Relaxed structures from a DFT study of the aqueous equilibrium [Hf(OH)4(H2O)2] + C2H6O2 ⇌ [Hf(C2H5O2)(OH)3(H2O)] + 2 H2O; ligand, in any protonation state: ethylene glycol

They can include metastable forms and fragments. Learned potentials proposed many of the starting structures.

A dissolved species (2 C, 12 H, 1 Hf and 7 O atoms, singlet), relaxed in B3LYP-D4 in a continuum of water:
22
pbc="F F F"
Hf 1.593 -0.281 -0.244
O -0.187 -0.705 -1.082
C -1.499 -0.295 -1.345
C -2.398 -0.346 -0.122
O -1.867 0.525 0.9
H -1.507 0.737 -1.748
H -1.959 -0.945 -2.113
H -2.453 -1.374 0.276
H -3.411 -0.017 -0.399
O 2.482 0.472 -1.913
O 0.459 1.782 0.08
O 0.376 -0.742 1.721
O 2.941 0.57 1.028
O 2.405 -2.137 -0.186
H -2.557 0.736 1.546
H 2.075 0.37 -2.785
H -0.45 1.61 0.417
H 0.873 2.389 0.713
H 0.77 -0.413 2.544
H -0.506 -0.299 1.634
H 2.825 1.27 1.682
H 1.997 -2.908 -0.604

A dissolved species (2 C, 12 H, 1 Hf and 7 O atoms, singlet), relaxed in B3LYP-D4 in a continuum of water:
22
pbc="F F F"
Hf 1.415 0.799 0.078
O -0.856 0.733 0.704
C -1.694 -0.353 1.147
C -2.132 -1.26 0.012
O -1.042 -1.849 -0.699
H -2.583 0.062 1.645
H -1.103 -0.906 1.888
H -2.738 -0.694 -0.714
H -2.776 -2.046 0.446
O 3.222 0.662 -0.8
O 0.453 0.006 -1.922
O 2.053 1.483 1.865
O 1.16 -1.204 0.609
O 0.801 2.611 -0.619
H -1.385 1.384 0.215
H -0.225 -1.829 -0.126
H 3.368 0.384 -1.714
H -0.011 0.671 -2.454
H -0.22 -0.687 -1.679
H 2.377 0.918 2.58
H 1.94 -1.776 0.575
H -0.023 2.891 -1.037

A dissolved species (2 C, 10 H, 1 Hf and 6 O atoms, singlet), relaxed in B3LYP-D4 in a continuum of water:
19
pbc="F F F"
Hf 0.332 -0.741 -0.932
O -1.134 -0.097 0.792
C -0.508 0.718 1.809
C 0.898 0.156 1.95
O 1.429 -0.083 0.667
H -1.078 0.653 2.748
H -0.488 1.764 1.462
H 0.862 -0.787 2.53
H 1.519 0.87 2.519
O 0.451 -2.689 -0.395
O 1.722 -0.79 -2.399
O 0.168 1.563 -1.434
O -1.418 -0.851 -1.962
H -2.299 -0.581 -1.672
H 1.965 -0.015 -2.923
H -0.097 -3.368 -0.812
H -0.68 1.858 -1.803
H -2.013 0.243 0.564
H 0.37 2.178 -0.709

A dissolved species (2 C, 10 H, 1 Hf and 6 O atoms, singlet), relaxed in B3LYP-D4 in a continuum of water:
19
pbc="F F F"
Hf 0.666 0.277 1.227
O -0.882 -1.218 0.057
C -0.904 -1.095 -1.381
C -0.817 0.37 -1.767
O 0.305 0.981 -1.096
H -0.029 -1.648 -1.75
H -1.818 -1.554 -1.785
H -1.71 0.916 -1.431
H -0.714 0.485 -2.855
O 1.997 1.748 1.593
O 2.012 -0.931 0.303
O -1.052 1.332 1.471
O 0.519 -0.696 2.986
H -1.786 1.506 0.87
H 1.971 -1.424 -0.525
H 1.757 2.594 1.998
H -1.777 -1.067 0.406
H 1.145 -1.375 3.276
H 1.117 0.8 -1.598

A dissolved species with 12 outer waters (2 C, 34 H, 1 Hf and 18 O atoms, singlet), relaxed in B3LYP-D4 in a continuum of water:
55
pbc="F F F"
Hf 0.732 -0.292 0.255
O -0.952 0.254 1.779
C -0.466 0.796 3.023
C 0.855 0.093 3.292
O 1.606 0.066 2.094
H -1.196 0.614 3.826
H -0.318 1.881 2.904
H 0.665 -0.939 3.64
H 1.401 0.624 4.091
O 0.599 -2.286 0.604
O 2.358 -0.383 -0.941
O 0.688 1.974 -0.148
O -0.851 -0.267 -1.106
H -1.508 -0.994 -1.068
H 2.664 0.422 -1.407
H 0.45 -2.903 -0.146
H -0.159 2.307 -0.528
H -1.777 0.746 1.492
H 1.006 2.634 0.538
O -1.803 2.184 -1.237
H -1.557 1.216 -1.324
H -2.051 2.495 -2.12
O -0.292 -0.162 -3.721
H -1.111 -0.344 -4.203
H -0.533 -0.176 -2.75
O -2.493 -2.542 -0.921
H -3.43 -2.621 -1.15
H -2.442 -2.611 0.062
O 2.755 2.199 -2.114
H 2.026 2.297 -1.47
H 2.296 2.106 -2.982
O -3.076 1.674 1.099
H -2.798 1.965 0.196
H -3.873 1.14 0.963
O -0.051 -3.827 -1.685
H 0.497 -3.215 -2.232
H -0.936 -3.414 -1.619
O 1.676 3.651 1.647
H 2.049 4.442 1.23
H 2.458 3.099 1.913
O -1.817 -2.541 1.782
H -0.886 -2.561 1.425
H -1.908 -1.598 2.011
O 1.635 -2.075 -3.042
H 0.979 -1.485 -3.471
H 1.963 -1.524 -2.29
O 1.395 1.833 -4.501
H 0.878 2.616 -4.741
H 0.725 1.149 -4.25
O 3.575 1.832 2.32
H 2.896 1.109 2.197
H 4.223 1.694 1.613
O -2.034 -4.095 4.054
H -1.97 -3.547 3.235
H -2.765 -4.708 3.881

A dissolved species with 12 outer waters (2 C, 34 H, 1 Hf and 18 O atoms, singlet), relaxed in B3LYP-D4 in a continuum of water:
55
pbc="F F F"
Hf -0.053 -0.512 -0.059
O -1.431 -0.575 1.758
C -1.04 0.253 2.868
C 0.479 0.213 2.891
O 0.955 0.387 1.568
H -1.473 -0.136 3.802
H -1.405 1.279 2.696
H 0.822 -0.761 3.287
H 0.863 1.005 3.556
O 0.655 -2.373 0.262
O 1.244 0.034 -1.54
O -0.968 1.602 -0.229
O -1.687 -1.118 -1.119
H -2.468 -0.549 -1.261
H 1.918 0.732 -1.387
H 0.134 -3.095 0.678
H -1.365 1.871 -1.098
H -2.422 -0.545 1.591
H -0.302 2.286 0.012
O 3.256 1.856 -0.836
H 3.558 1.205 -0.147
H 4.034 2.068 -1.372
O 1.236 2.928 0.804
H 1.96 2.833 0.152
H 1.187 2.014 1.201
O 3.62 0.023 1.136
H 2.665 0.148 1.373
H 3.634 -0.875 0.728
O -3.994 0.596 -1.392
H -4.659 0.275 -2.019
H -3.425 1.218 -1.902
O -1.035 -4.288 1.416
H -0.905 -5.192 1.094
H -1.832 -3.954 0.937
O 2.914 -1.771 -2.709
H 3.578 -1.24 -3.172
H 2.276 -1.11 -2.332
O 3.363 -2.514 -0.026
H 3.396 -2.322 -0.989
H 2.387 -2.545 0.15
O -2.07 2.116 -2.633
H -2.109 3.027 -2.96
H -1.378 1.646 -3.175
O -0.118 0.68 -3.804
H 0.42 0.45 -2.998
H 0.488 1.162 -4.386
O -4.004 -0.64 1.166
H -4.056 -0.113 0.34
H -3.934 -1.566 0.843
O 1.889 4.629 2.867
H 1.688 4.014 2.12
H 2.729 4.31 3.228
O -3.095 -3.064 0.067
H -2.539 -2.414 -0.453
H -3.579 -3.585 -0.59

A dissolved species with 12 outer waters (2 C, 36 H, 1 Hf and 19 O atoms, singlet), relaxed in B3LYP-D4 in a continuum of water:
58
pbc="F F F"
Hf 0.406 -0.074 -0.986
O -1.359 -0.497 -1.881
C -2.629 0.041 -2.158
C -3.701 -0.438 -1.194
O -3.424 0.019 0.139
H -2.588 1.146 -2.135
H -2.951 -0.251 -3.174
H -3.749 -1.538 -1.195
H -4.678 -0.047 -1.526
O 1.487 0.444 -2.648
O -0.39 2.072 -0.99
O -0.891 -0.265 0.892
O 1.816 0.696 0.358
O 1.063 -1.992 -0.758
H -3.856 -0.593 0.789
H 1.096 0.439 -3.533
H -1.146 2.307 -0.387
H 0.317 2.76 -0.863
H -0.737 0.376 1.629
H -1.848 -0.151 0.625
H 1.831 1.654 0.498
H 0.416 -2.689 -0.971
O 2.03 -0.327 2.835
H 1.175 -0.175 3.266
H 1.93 0.085 1.932
O 4.91 2.871 -4.465
H 4.98 3.837 -4.473
H 4.383 2.664 -3.655
O 4.433 0.458 -0.311
H 4.95 0.767 0.447
H 3.487 0.47 -0.003
O -1.527 -3.304 -1.342
H -1.672 -3.263 -0.371
H -1.548 -2.361 -1.614
O -1.765 -2.9 1.445
H -1.306 -2.037 1.373
H -1.139 -3.484 1.941
O 1.736 3.693 -0.643
H 1.691 4.622 -0.913
H 2.406 3.27 -1.24
O -2.444 2.585 0.702
H -2.94 1.758 0.52
H -1.948 2.389 1.523
O 3.432 2.24 -2.232
H 2.712 1.591 -2.475
H 3.967 1.734 -1.579
O 0.166 -4.424 2.641
H 0.918 -3.859 2.313
H 0.207 -4.365 3.607
O 2.107 -2.833 1.621
H 1.751 -2.546 0.739
H 2.105 -2 2.148
O -4.284 -1.909 1.827
H -3.405 -2.364 1.825
H -4.429 -1.636 2.745
O -0.709 1.685 2.782
H 0.139 2.151 2.86
H -0.983 1.5 3.694

A dissolved species with 12 outer waters (2 C, 36 H, 1 Hf and 19 O atoms, singlet), relaxed in B3LYP-D4 in a continuum of water:
58
pbc="F F F"
Hf 0.72 0.023 -0.896
O -0.869 -0.523 -2.053
C -2.172 -0.144 -2.427
C -3.195 -0.358 -1.323
O -2.862 0.454 -0.191
H -2.185 0.92 -2.73
H -2.498 -0.736 -3.301
H -3.212 -1.422 -1.025
H -4.194 -0.087 -1.704
O 1.775 0.957 -2.393
O -0.588 1.909 -0.636
O -0.648 -0.759 0.744
O 1.834 0.915 0.606
O 1.667 -1.786 -0.897
H -3.532 0.363 0.537
H 1.715 0.606 -3.293
H -1.509 1.648 -0.405
H -0.274 2.556 0.05
H -0.443 -0.762 1.717
H -1.543 -0.361 0.607
H 1.466 1.683 1.077
H 1.25 -2.479 -1.438
O -4.354 0.151 2.011
H -5.03 0.82 2.199
H -3.637 0.311 2.675
O -2.309 0.577 3.797
H -2.016 1.5 3.757
H -1.49 0.045 3.657
O -0.451 -3.141 -2.594
H -0.965 -3.66 -1.958
H -0.662 -2.191 -2.382
O 2.665 4.417 -0.261
H 2.315 4.212 -1.163
H 3.307 3.689 -0.094
O 0.236 -3.689 3.031
H 0.97 -3.54 2.386
H -0.477 -4.094 2.515
O 0.602 3.47 1.192
H 1.343 3.93 0.708
H 0.165 4.14 1.737
O 1.644 3.635 -2.692
H 1.698 2.643 -2.601
H 2.227 3.852 -3.434
O 2.331 -3.008 1.394
H 3.042 -3.638 1.205
H 2.1 -2.582 0.518
O 2.596 -0.571 2.761
H 2.654 -1.473 2.377
H 2.379 -0.009 1.973
O 4.208 2.104 0.082
H 4.733 2.039 0.893
H 3.379 1.586 0.269
O -1.334 -3.541 -5.185
H -2.302 -3.533 -5.15
H -1.05 -3.413 -4.248
O -0.059 -0.967 3.357
H 0.902 -0.735 3.285
H -0.066 -1.955 3.352
